Relaxed structures: Ba3Lu2S6

In Ba3Lu2S6, every Lu atom was replaced by Sc or Y. Each began in the structure of Ba3Lu2S6, and the atoms and the lattice relaxed within its symmetry.

Ba3Lu2S6 (I4/mmm), relaxed in r2SCAN+D3(BJ) (our DFT code):
{"group": "I4/mmm", "cell": {"a": 5.053, "c": 24.893}, "sites": [["Ba", "2a", 0, 0, 0], ["Ba", "4e", 0, 0, 0.1759], ["Lu", "4e", 0, 0, 0.3981], ["S", "4e", 0, 0, 0.299], ["S", "8g", 0, 0.5, 0.0808]]}

Ba3Lu2S6 (I4/mmm), relaxed in vdW-DF2 (SIESTA):
{"group": "I4/mmm", "cell": {"a": 5.195, "c": 25.724}, "sites": [["Ba", "2a", 0, 0, 0], ["Ba", "4e", 0, 0, 0.1765], ["Lu", "4e", 0, 0, 0.397], ["S", "4e", 0, 0, 0.2987], ["S", "8g", 0, 0.5, 0.0816]]}

Ba3Sc2S6 (I4/mmm), relaxed in r2SCAN (our DFT code):
{"group": "I4/mmm", "cell": {"a": 4.948, "c": 24.967}, "sites": [["Ba", "2a", 0, 0, 0], ["Ba", "4e", 0, 0, 0.1758], ["S", "4e", 0, 0, 0.3012], ["S", "8g", 0, 0.5, 0.0829], ["Sc", "4e", 0, 0, 0.3967]]}

Ba3Sc2S6 (I4/mmm), relaxed in PBEsol (our DFT code):
{"group": "I4/mmm", "cell": {"a": 4.887, "c": 24.55}, "sites": [["Ba", "2a", 0, 0, 0], ["Ba", "4e", 0, 0, 0.1753], ["S", "4e", 0, 0, 0.3007], ["S", "8g", 0, 0.5, 0.0825], ["Sc", "4e", 0, 0, 0.3971]]}

Ba3Sc2S6 (I4/mmm), relaxed in r2SCAN+D3(BJ) (our DFT code):
{"group": "I4/mmm", "cell": {"a": 4.924, "c": 24.797}, "sites": [["Ba", "2a", 0, 0, 0], ["Ba", "4e", 0, 0, 0.1758], ["S", "4e", 0, 0, 0.301], ["S", "8g", 0, 0.5, 0.0825], ["Sc", "4e", 0, 0, 0.3971]]}

Ba3Sc2S6 (I4/mmm), relaxed in r2SCAN-L (VASP):
{"group": "I4/mmm", "cell": {"a": 4.929, "c": 24.836}, "sites": [["Ba", "2a", 0, 0, 0], ["Ba", "4e", 0, 0, 0.1759], ["S", "4e", 0, 0, 0.3009], ["S", "8g", 0, 0.5, 0.0828], ["Sc", "4e", 0, 0, 0.3969]]}

Ba3Sc2S6 (I4/mmm), relaxed in vdW-DF2 (SIESTA):
{"group": "I4/mmm", "cell": {"a": 5.051, "c": 25.573}, "sites": [["Ba", "2a", 0, 0, 0], ["Ba", "4e", 0, 0, 0.1763], ["S", "4e", 0, 0, 0.3011], ["S", "8g", 0, 0.5, 0.0833], ["Sc", "4e", 0, 0, 0.3961]]}

Ba3Y2S6 (I4/mmm), unstable to distortion according to a learned potential, relaxed in r2SCAN (our DFT code):
{"group": "I4/mmm", "cell": {"a": 5.173, "c": 25.081}, "sites": [["Ba", "2a", 0, 0, 0], ["Ba", "4e", 0, 0, 0.1759], ["S", "4e", 0, 0, 0.2976], ["S", "8g", 0, 0.5, 0.0802], ["Y", "4e", 0, 0, 0.3984]]}

Ba3Y2S6 (I4/mmm), unstable to distortion according to a learned potential, relaxed in PBEsol (our DFT code):
{"group": "I4/mmm", "cell": {"a": 5.11, "c": 24.658}, "sites": [["Ba", "2a", 0, 0, 0], ["Ba", "4e", 0, 0, 0.175], ["S", "4e", 0, 0, 0.2971], ["S", "8g", 0, 0.5, 0.0796], ["Y", "4e", 0, 0, 0.3987]]}

Ba3Y2S6 (I4/mmm), unstable to distortion according to a learned potential, relaxed in LDA (VASP):
{"group": "I4/mmm", "cell": {"a": 5.065, "c": 24.399}, "sites": [["Ba", "2a", 0, 0, 0], ["Ba", "4e", 0, 0, 0.1746], ["S", "4e", 0, 0, 0.2969], ["S", "8g", 0, 0.5, 0.0792], ["Y", "4e", 0, 0, 0.3989]]}

Ba3Y2S6 (I4/mmm), unstable to distortion according to a learned potential, relaxed in r2SCAN+D3(BJ) (our DFT code):
{"group": "I4/mmm", "cell": {"a": 5.149, "c": 24.92}, "sites": [["Ba", "2a", 0, 0, 0], ["Ba", "4e", 0, 0, 0.1757], ["S", "4e", 0, 0, 0.2975], ["S", "8g", 0, 0.5, 0.0798], ["Y", "4e", 0, 0, 0.3988]]}

Ba3Y2S6 (I4/mmm), unstable to distortion according to a learned potential, relaxed in r2SCAN-L (VASP):
{"group": "I4/mmm", "cell": {"a": 5.15, "c": 24.938}, "sites": [["Ba", "2a", 0, 0, 0], ["Ba", "4e", 0, 0, 0.1758], ["S", "4e", 0, 0, 0.2974], ["S", "8g", 0, 0.5, 0.0801], ["Y", "4e", 0, 0, 0.3985]]}

Ba3Y2S6 (I4/mmm), unstable to distortion according to a learned potential, relaxed in vdW-DF2 (SIESTA):
{"group": "I4/mmm", "cell": {"a": 5.267, "c": 25.732}, "sites": [["Ba", "2a", 0, 0, 0], ["Ba", "4e", 0, 0, 0.1764], ["S", "4e", 0, 0, 0.2977], ["S", "8g", 0, 0.5, 0.0808], ["Y", "4e", 0, 0, 0.3977]]}

Ba3Sc2S6 (I4/mmm), held on the lattice of Ba3Lu2S6, relaxed in r2SCAN (our DFT code):
{"group": "I4/mmm", "cell": {"a": 5.076, "c": 25.059}, "sites": [["Ba", "2a", 0, 0, 0], ["Ba", "4e", 0, 0, 0.1749], ["S", "4e", 0, 0, 0.3014], ["S", "8g", 0, 0.5, 0.0838], ["Sc", "4e", 0, 0, 0.3964]]}

Ba3Sc2S6 (I4/mmm), held on the lattice of Ba3Lu2S6, relaxed in PBEsol (our DFT code):
{"group": "I4/mmm", "cell": {"a": 5.019, "c": 24.639}, "sites": [["Ba", "2a", 0, 0, 0], ["Ba", "4e", 0, 0, 0.1745], ["S", "4e", 0, 0, 0.301], ["S", "8g", 0, 0.5, 0.0835], ["Sc", "4e", 0, 0, 0.3969]]}

Ba3Sc2S6 (I4/mmm), held on the lattice of Ba3Lu2S6, relaxed in r2SCAN+D3(BJ) (our DFT code):
{"group": "I4/mmm", "cell": {"a": 5.053, "c": 24.893}, "sites": [["Ba", "2a", 0, 0, 0], ["Ba", "4e", 0, 0, 0.175], ["S", "4e", 0, 0, 0.3013], ["S", "8g", 0, 0.5, 0.0834], ["Sc", "4e", 0, 0, 0.3969]]}

Ba3Sc2S6 (I4/mmm), held on the lattice of Ba3Lu2S6, relaxed in r2SCAN-L (VASP):
{"group": "I4/mmm", "cell": {"a": 5.065, "c": 24.964}, "sites": [["Ba", "2a", 0, 0, 0], ["Ba", "4e", 0, 0, 0.1749], ["S", "4e", 0, 0, 0.3012], ["S", "8g", 0, 0.5, 0.0838], ["Sc", "4e", 0, 0, 0.3965]]}

Ba3Sc2S6 (I4/mmm), held on the lattice of Ba3Lu2S6, relaxed in vdW-DF2 (SIESTA):
{"group": "I4/mmm", "cell": {"a": 5.194, "c": 25.726}, "sites": [["Ba", "2a", 0, 0, 0], ["Ba", "4e", 0, 0, 0.1752], ["S", "4e", 0, 0, 0.3013], ["S", "8g", 0, 0.5, 0.0843], ["Sc", "4e", 0, 0, 0.3955]]}
